Relaxed structures: P4132 Ta3Al2C(100) on P-421m AgYTe2(001)

1 cell of Ta3Al2C(100) on 1 of AgYTe2(001), with [001] along [100]; the film is strained by +1.1% and +1.1% in the plane and −0.7% along its normal. The learned potential PET-MAD placed the film on the substrate, for up to three pairs of terminations. DFT then relaxed up to 6 Å on each side of the interface, with the rest of the substrate held and the rest of the film rigid, and the same atoms of each slab alone.

The interface (10 Ag, 14 Al, 7 C, 21 Ta, 20 Te and 10 Y atoms), relaxed in r2SCAN+rVV10:
82
Lattice="7.1244 0 0 0 7.1244 0 0 0 48" pbc="T T F"
Te 2.019 1.553 6.988
Te 5.11 5.587 6.987
Y 7.122 3.567 7.847
Ag 0.001 0.004 8.348
Ag 3.559 3.57 8.341
Y 3.564 0.001 9.152
Te 5.609 2.054 9.817
Te 1.514 5.077 9.818
Te 2.12 1.442 11.684
Te 5.004 5.682 11.684
Y 0 3.562 12.07
Ag 0 0 13.008
Ag 3.562 3.562 13.008
Y 3.562 0 13.945
Te 5.682 2.12 14.332
Te 1.442 5.004 14.332
Te 2.12 1.442 16.318
Te 5.004 5.682 16.318
Y 0 3.562 16.704
Ag 0 0 17.642
Ag 3.562 3.562 17.642
Y 3.562 0 18.579
Te 5.682 2.12 18.965
Te 1.442 5.004 18.965
Te 2.12 1.442 20.951
Te 5.004 5.682 20.951
Y 0 3.562 21.338
Ag 0 0 22.275
Ag 3.562 3.562 22.275
Y 3.562 0 23.213
Te 5.694 2.13 23.522
Te 1.441 4.962 23.601
Ag 0.405 0.033 25.259
Te 2.466 1.799 25.545
Te 5.09 5.924 25.695
Y 6.986 3.386 25.982
Ag 4.193 3.935 27.426
Te 1.504 5.197 27.623
Y 3.324 0.391 28.256
Te 0.281 1.409 28.709
Ta 2.572 3.543 29.709
Al 5.133 5.073 29.671
C 3.786 1.878 30.082
Ta 0.718 5.918 30.239
Al 6.916 3.296 30.62
Ta 5.44 0.652 30.735
Ta 1.971 1.235 31.334
Al 3.341 5.796 31.398
C 0.152 0.074 31.87
Ta 4.299 3.05 31.911
Al 1.607 4.016 32.294
Ta 6.069 5.405 32.467
Ta 6.723 1.814 33.073
Al 4.107 0.409 33.238
C 5.535 3.618 33.648
Ta 1.374 6.591 33.629
Al 2.351 2.196 34.012
Ta 3.739 4.81 34.201
Ta 0.182 4.172 34.846
Al 5.907 6.789 35.011
Ta 4.938 2.397 35.391
C 1.953 5.379 35.393
Al 0.56 1.434 35.769
Ta 3.164 0.033 35.953
Ta 2.521 3.587 36.542
Al 5.144 5.005 36.759
C 3.718 1.768 37.136
Ta 0.75 5.971 37.147
Al 6.923 3.236 37.521
Ta 5.547 0.619 37.725
Ta 1.904 1.27 38.294
Al 3.364 5.774 38.5
Ta 4.281 3.031 38.793
C 0.097 0.085 38.967
Al 1.563 4.021 39.314
Ta 6.109 5.33 39.449
Ta 6.673 2.02 40.049
Al 4.216 0.276 40.393
Ta 1.474 6.618 40.382
C 5.419 3.602 40.599
Al 2.302 2.151 41.001
Ta 3.761 4.633 41.035

The strained slab of P4132 Ta3Al2C(100) alone (14 Al, 7 C and 21 Ta atoms), relaxed in r2SCAN+rVV10:
42
Lattice="7.1244 0 0 0 7.1244 0 0 0 25.6" pbc="T T F"
Ta 2.706 3.61 7.125
Al 5.225 5.03 7.151
C 3.749 1.965 7.561
Al 7.064 3.131 7.806
Ta 0.724 5.893 7.831
Ta 5.314 0.685 8.144
Ta 1.986 1.228 8.684
Al 3.342 5.799 8.859
C 0.102 0.135 9.23
Ta 4.317 3.094 9.359
Al 1.592 4.004 9.688
Ta 6.066 5.429 9.893
Ta 6.712 1.81 10.455
Al 4.106 0.433 10.656
Ta 1.371 6.601 11.014
C 5.574 3.637 11.058
Al 2.342 2.212 11.41
Ta 3.738 4.834 11.618
Ta 0.194 4.192 12.263
Al 5.91 6.816 12.421
Ta 4.941 2.425 12.8
C 1.956 5.407 12.802
Al 0.562 1.461 13.178
Ta 3.167 0.061 13.363
Ta 2.524 3.614 13.952
Al 5.147 5.033 14.169
C 3.721 1.795 14.546
Ta 0.753 5.999 14.556
Al 6.926 3.264 14.931
Ta 5.55 0.647 15.134
Ta 1.907 1.298 15.704
Al 3.366 5.802 15.91
Ta 4.283 3.059 16.203
C 0.1 0.113 16.376
Al 1.566 4.048 16.723
Ta 6.112 5.358 16.859
Ta 6.676 2.047 17.458
Al 4.218 0.303 17.802
Ta 1.477 6.646 17.791
C 5.422 3.63 18.008
Al 2.305 2.179 18.41
Ta 3.764 4.661 18.444

The interface (10 Ag, 14 Al, 7 C, 21 Ta, 20 Te and 10 Y atoms), relaxed in r2SCAN+rVV10:
82
Lattice="7.1244 0 0 0 7.1244 0 0 0 48" pbc="T T F"
Te 2.019 1.553 7.082
Te 5.11 5.587 7.081
Y 7.122 3.567 7.941
Ag 0.001 0.004 8.442
Ag 3.559 3.57 8.435
Y 3.564 0.001 9.246
Te 5.609 2.054 9.911
Te 1.514 5.077 9.912
Te 2.12 1.442 11.778
Te 5.004 5.682 11.778
Y 0 3.562 12.164
Ag 0 0 13.102
Ag 3.562 3.562 13.102
Y 3.562 0 14.039
Te 5.682 2.12 14.426
Te 1.442 5.004 14.426
Te 2.12 1.442 16.411
Te 5.004 5.682 16.411
Y 0 3.562 16.798
Ag 0 0 17.735
Ag 3.562 3.562 17.735
Y 3.562 0 18.673
Te 5.682 2.12 19.059
Te 1.442 5.004 19.059
Te 2.12 1.442 21.045
Te 5.004 5.682 21.045
Y 0 3.562 21.432
Ag 0 0 22.369
Ag 3.562 3.562 22.369
Y 3.562 0 23.306
Te 5.686 2.11 23.63
Te 1.435 5.001 23.637
Ag 0.023 0.013 25.375
Te 4.83 5.508 25.615
Te 2.347 1.643 25.755
Y 7.104 3.525 25.939
Te 1.106 5.482 27.829
Y 3.654 7.03 28
Te 6.079 1.636 28.12
Ag 3.051 3.154 28.544
Al 4.953 4.761 29.524
Ta 0.31 3.551 29.746
Ta 6.888 6.89 30.178
Al 2.235 1.363 30.385
Ta 5.008 2.181 30.797
C 0.928 5.202 30.894
Al 4.083 6.627 31.148
Ta 2.724 4.061 31.345
Ta 6.188 4.63 32.034
Al 0.487 2.021 32.12
C 4.472 3.401 32.539
Ta 1.454 6.426 32.534
Al 5.864 0.245 32.897
Ta 3.263 1.649 33.073
Ta 3.878 5.215 33.736
Al 1.289 3.807 33.904
Ta 5.672 2.84 34.302
C 2.697 7.002 34.289
Al 6.646 5.598 34.672
Ta 0.907 1.079 34.852
Ta 4.478 0.431 35.479
Al 3.084 3.044 35.661
C 6.254 1.635 36.043
Ta 2.115 5.777 36.041
Al 4.857 4.811 36.412
Ta 0.326 3.425 36.589
Ta 6.809 6.962 37.218
Al 2.318 1.258 37.4
Ta 5.033 2.198 37.774
C 0.893 5.164 37.793
Al 4.11 6.618 38.18
Ta 2.71 3.995 38.315
Ta 6.212 4.663 38.991
Al 0.517 1.995 39.128
Ta 1.555 6.417 39.426
C 4.456 3.412 39.472
Al 5.857 0.139 40.079
Ta 3.212 1.717 40.155
Ta 3.759 4.991 40.746
C 3.08 6.913 40.833
Al 1.204 3.889 40.874
Ta 5.707 2.755 40.971

The strained slab of P4132 Ta3Al2C(100) alone (14 Al, 7 C and 21 Ta atoms), relaxed in r2SCAN+rVV10:
42
Lattice="7.1244 0 0 0 7.1244 0 0 0 25.6" pbc="T T F"
Al 4.912 4.618 7.04
Ta 0.172 3.458 7.351
Al 2.198 1.419 7.888
Ta 6.818 6.931 7.854
C 0.91 5.241 8.228
Ta 5.077 2.189 8.516
Al 4.064 6.612 8.609
Ta 2.598 4.029 8.916
Ta 6.272 4.636 9.627
Al 0.492 2.02 9.708
Ta 1.464 6.429 10.046
C 4.453 3.473 10.077
Al 5.843 0.247 10.468
Ta 3.218 1.673 10.635
Ta 3.873 5.216 11.28
Al 1.288 3.817 11.462
Ta 5.659 2.843 11.85
C 2.688 6.999 11.832
Al 6.645 5.603 12.243
Ta 0.912 1.073 12.412
Ta 4.475 0.434 13.036
Al 3.081 3.048 13.218
C 6.251 1.638 13.6
Ta 2.112 5.78 13.598
Al 4.855 4.814 13.969
Ta 0.323 3.428 14.146
Ta 6.807 6.965 14.775
Al 2.315 1.261 14.957
Ta 5.03 2.201 15.331
C 0.89 5.167 15.35
Al 4.107 6.621 15.737
Ta 2.707 3.998 15.872
Ta 6.209 4.667 16.548
Al 0.514 1.998 16.685
C 4.453 3.415 17.029
Ta 1.552 6.42 16.983
Al 5.854 0.142 17.636
Ta 3.209 1.72 17.712
Ta 3.756 4.994 18.303
Al 1.202 3.892 18.431
C 3.077 6.916 18.39
Ta 5.705 2.758 18.528

The interface (10 Ag, 14 Al, 7 C, 21 Ta, 20 Te and 10 Y atoms), relaxed in r2SCAN+rVV10:
82
Lattice="7.1244 0 0 0 7.1244 0 0 0 48" pbc="T T F"
Te 2.019 1.553 6.95
Te 5.11 5.587 6.948
Y 7.122 3.567 7.808
Ag 0.001 0.004 8.31
Ag 3.559 3.57 8.303
Y 3.564 0.001 9.114
Te 5.609 2.054 9.778
Te 1.514 5.077 9.779
Te 2.12 1.442 11.645
Te 5.004 5.682 11.645
Y 0 3.562 12.032
Ag 0 0 12.969
Ag 3.562 3.562 12.969
Y 3.562 0 13.907
Te 5.682 2.12 14.293
Te 1.442 5.004 14.293
Te 2.12 1.442 16.279
Te 5.004 5.682 16.279
Y 0 3.562 16.666
Ag 0 0 17.603
Ag 3.562 3.562 17.603
Y 3.562 0 18.54
Te 5.682 2.12 18.927
Te 1.442 5.004 18.927
Te 2.12 1.442 20.913
Te 5.004 5.682 20.913
Y 0 3.562 21.299
Ag 0 0 22.237
Ag 3.562 3.562 22.237
Y 3.562 0 23.174
Te 5.66 2.112 23.492
Te 1.459 5.017 23.466
Ag 7.08 7.111 25.28
Te 2.265 1.493 25.632
Te 4.804 5.548 25.643
Y 0.047 3.564 25.681
Te 0.838 5.3 27.922
Te 5.804 2.112 27.955
Ag 3.114 3.691 28.202
Y 3.507 7.069 28.188
C 2.5 1.628 29.462
Ta 5.581 4.726 29.461
Al 6.599 0.169 29.776
Ta 0.806 2.815 29.867
Ta 4.248 2.312 30.51
Al 2.895 4.939 30.649
C 6.178 3.464 31.024
Ta 2.004 0.541 31.225
Al 4.71 6.688 31.432
Ta 0.229 5.292 31.663
Ta 6.717 1.752 32.232
Al 2.19 3.146 32.45
Ta 4.91 4.098 32.755
C 0.746 7.058 32.874
Al 3.959 1.347 33.202
Ta 2.587 5.85 33.417
Ta 6.109 6.492 34.02
Al 0.395 3.878 34.196
Ta 1.365 1.147 34.591
C 4.347 5.262 34.576
Al 5.745 2.107 34.962
Ta 3.14 3.502 35.143
Ta 3.782 7.068 35.77
Al 1.178 5.668 35.934
C 2.581 1.722 36.335
Ta 5.556 4.697 36.31
Al 6.519 0.319 36.717
Ta 0.789 2.912 36.897
Ta 4.359 2.275 37.518
Al 2.94 4.868 37.71
Ta 2 0.489 38.09
C 6.152 3.485 38.075
Al 4.706 6.653 38.474
Ta 0.229 5.278 38.577
Ta 6.765 1.695 39.276
Al 2.191 3.1 39.558
Ta 4.879 4.114 39.661
C 0.801 7.074 39.899
Al 4.155 1.274 40.315
Ta 2.48 5.87 40.309
Ta 6.156 6.374 40.83
Al 0.187 3.911 41.109

The strained slab of P4132 Ta3Al2C(100) alone (14 Al, 7 C and 21 Ta atoms), relaxed in r2SCAN+rVV10:
42
Lattice="7.1244 0 0 0 7.1244 0 0 0 25.6" pbc="T T F"
Ta 5.471 4.77 7.045
Al 6.59 0.261 7.187
Ta 0.529 2.816 7.329
C 2.493 2.431 7.484
Ta 4.49 2.253 7.887
Al 2.848 4.687 7.866
Ta 1.942 0.594 8.613
C 6.109 3.5 8.579
Al 4.629 6.63 8.842
Ta 0.234 5.24 9.007
Ta 6.687 1.731 9.759
Al 2.178 3.114 9.826
C 0.733 7.031 10.235
Ta 4.879 4.088 10.253
Al 3.952 1.326 10.607
Ta 2.541 5.822 10.799
Ta 6.124 6.487 11.445
Al 0.386 3.879 11.621
Ta 1.385 1.141 11.985
C 4.31 5.315 12.007
Al 5.728 2.111 12.385
Ta 3.122 3.506 12.566
Ta 3.765 7.073 13.193
Al 1.161 5.672 13.357
Ta 5.539 4.702 13.733
C 2.564 1.726 13.758
Al 6.502 0.323 14.139
Ta 0.772 2.917 14.32
Ta 4.342 2.28 14.941
Al 2.923 4.872 15.132
Ta 1.982 0.493 15.513
C 6.135 3.489 15.498
Al 4.689 6.657 15.896
Ta 0.211 5.283 16
Ta 6.748 1.7 16.698
Al 2.174 3.104 16.981
Ta 4.861 4.119 17.084
C 0.784 7.079 17.322
Al 4.138 1.278 17.737
Ta 2.463 5.875 17.732
Ta 6.139 6.378 18.253
Al 0.17 3.915 18.532
